Relaxed surfaces of MnW3Si8 (P4/mmm)

Miller indices refer to the conventional cell with roughly a = 4.5 Å, c = 7.8 Å. A slab's termination, or an adsorbate's site, needn't be the most stable one. Unless it was free, the lattice is the bulk crystal's, which may come from another functional.

A (100) slab (3 Mn, 24 Si and 9 W atoms, net moment 1.2 μB), relaxed in r2SCAN with the first 12 atoms held:
36
Lattice="4.51 0 0 0 7.7051 0 0 0 26.0149" pbc="T T F"
Mn 0 0 11.88
Si 2.255 1.239 11.88
Si 0 2.54 11.88
W 2.255 3.853 11.88
Si 0 5.165 11.88
Si 2.255 6.466 11.88
W 2.255 0 14.135
Si 0 1.239 14.135
Si 2.255 2.56 14.135
W 0 3.853 14.135
Si 2.255 5.145 14.135
Si 0 6.466 14.135
Si 0 2.541 7.318
Si 0 5.164 7.318
Si 2.255 1.205 7.352
Si 2.255 6.5 7.352
W 2.255 3.853 7.45
Mn 0 0 7.655
Si 0 1.269 9.631
Si 2.255 2.573 9.582
W 0 3.853 9.647
Si 2.255 5.132 9.582
Si 0 6.436 9.631
W 2.255 0 9.688
Mn 0 0 16.276
Si 2.255 1.251 16.399
Si 0 2.539 16.407
W 2.255 3.853 16.375
Si 0 5.166 16.407
Si 2.255 6.454 16.399
W 2.255 0 18.482
W 0 3.853 18.53
Si 0 1.215 18.631
Si 0 6.49 18.631
Si 2.255 2.611 18.75
Si 2.255 5.094 18.75

A (111) slab (4 Mn, 32 Si and 12 W atoms, net moment 1.4 μB), relaxed in r2SCAN:
48
Lattice="6.378 0 0 3.189 8.3389 0 0 0 25.5788" pbc="T T F"
Si 1.676 0.361 7.524
Si 4.702 0.361 7.524
Si 3.189 4.663 7.49
Si 6.378 4.679 7.499
W 1.599 2.887 8.437
W 4.779 2.887 8.437
W 3.189 7.036 8.462
Mn 6.378 7.053 8.591
Si 6.378 1.118 9.29
Si 4.811 5.315 9.336
Si 7.945 5.315 9.336
Si 3.189 1.099 9.359
Si 3.189 3.545 10.323
Si 6.378 3.501 10.306
Si 4.77 7.636 10.319
Si 7.986 7.636 10.319
W 1.592 1.715 11.339
W 4.786 1.715 11.339
Mn 3.189 5.882 11.356
W 6.378 5.876 11.356
Si 1.596 4.132 12.305
Si 4.782 4.132 12.305
Si 3.189 8.234 12.29
Si 6.378 8.266 12.301
Si 3.189 2.314 13.278
Si 6.378 2.346 13.289
Si 4.785 6.448 13.274
Si 7.971 6.448 13.274
W 1.592 0.526 14.24
W 4.786 0.526 14.24
W 3.189 4.704 14.222
Mn 6.378 4.698 14.223
Si 1.581 2.944 15.26
Si 4.797 2.944 15.26
Si 6.378 7.035 15.256
Si 3.189 7.079 15.273
Si 3.189 1.142 16.22
Si 4.756 5.265 16.243
Si 8 5.265 16.243
Si 6.378 1.123 16.288
Mn 3.189 3.527 16.988
W 6.378 3.544 17.117
W 4.788 7.694 17.142
W 7.968 7.694 17.142
Si 1.676 1.88 18.055
Si 4.702 1.88 18.055
Si 3.189 5.901 18.08
Si 6.378 5.918 18.088

A (001) slab (2 Mn, 16 Si and 6 W atoms, net moment 3.6 μB), relaxed in r2SCAN with the first 8 atoms held:
24
Lattice="4.51 0 0 0 4.51 0 0 0 28.8495" pbc="T T F"
W 2.255 0 12.462
W 0 2.255 12.462
Si 0 0 13.774
Si 2.255 2.255 13.754
Si 2.255 0 15.075
Si 0 2.255 15.075
Mn 0 0 16.314
W 2.255 2.255 16.314
Si 2.255 0 7.339
Si 0 2.255 7.339
W 2.255 2.255 8.563
Mn 0 0 8.67
Si 2.255 0 9.84
Si 0 2.255 9.84
Si 2.255 2.255 11.133
Si 0 0 11.159
Si 2.255 0 17.573
Si 0 2.255 17.573
Si 0 0 18.84
Si 2.255 2.255 18.872
W 2.255 0 20.128
W 0 2.255 20.128
Si 0 0 21.38
Si 2.255 2.255 21.397

A (211) slab (6 Mn, 48 Si and 18 W atoms, net moment 2.2 μB), relaxed in r2SCAN with the first 28 atoms held:
72
Lattice="8.9279 0 0 -4.3715 8.9965 0 0 0 26.7951" pbc="T T F"
Si 4.458 0.003 11.291
Si 8.858 0.035 11.272
Si -1.069 3.933 11.62
Si 3.348 3.956 11.607
W -2.186 7.89 11.934
Mn 2.278 7.89 11.934
Si 1.069 2.85 12.248
Si 5.579 2.826 12.261
Si 0.07 6.747 12.596
Si 4.47 6.779 12.577
W 3.325 1.707 12.91
W 7.789 1.707 12.91
Si -2.192 5.632 13.242
Si 2.208 5.664 13.224
Si 1.07 0.588 13.558
Si 5.58 0.565 13.572
Mn 0 4.522 13.885
W 4.464 4.522 13.885
Si -1.07 8.455 14.213
Si 3.348 8.478 14.199
Si 2.192 3.412 14.528
Si 6.719 3.379 14.547
W -3.325 7.336 14.861
W 1.139 7.336 14.861
Si -0.07 2.296 15.175
Si 4.458 2.264 15.193
Si -1.069 6.194 15.523
Si 3.348 6.217 15.509
Si -0.024 6.592 7.503
Si 4.36 6.609 7.485
W -2.279 5.641 8.137
Mn 2.172 5.65 8.294
Si 5.495 0.493 8.436
Si 0.988 0.573 8.48
Si 0.024 4.42 8.738
Si 4.408 4.483 8.715
W -1.097 8.431 9.093
W 3.363 8.434 9.1
Si 2.153 3.389 9.309
Si 6.694 3.415 9.321
Si -3.33 7.31 9.608
Si 1.146 7.318 9.66
W 4.473 2.281 10.012
Mn 0.029 2.317 10.119
Si -1.088 6.202 10.296
Si 3.36 6.25 10.338
Si 2.186 1.183 10.583
Si 6.739 1.201 10.564
W 1.126 5.081 11.02
W 5.596 5.074 11.008
Mn 6.661 1.15 15.758
W 2.191 1.161 15.79
Si 1.073 5.08 16.229
Si 5.564 5.06 16.257
Si 4.434 0.011 16.492
Si 8.85 0.035 16.468
W -1.138 3.932 16.76
W 3.308 3.952 16.789
Si -2.152 7.904 17.122
Si 2.252 7.927 17.135
Si 5.609 2.74 17.422
Si 1.121 2.791 17.522
Mn 0.039 6.826 17.567
W 4.5 6.814 17.706
Si 7.79 1.72 18.045
Si 3.328 1.735 18.121
Si -2.046 5.757 18.313
Si 2.235 5.764 18.313
W 1.151 0.513 18.634
W 5.604 0.55 18.613
Si -0.966 8.505 19.279
Si 3.46 8.645 19.381
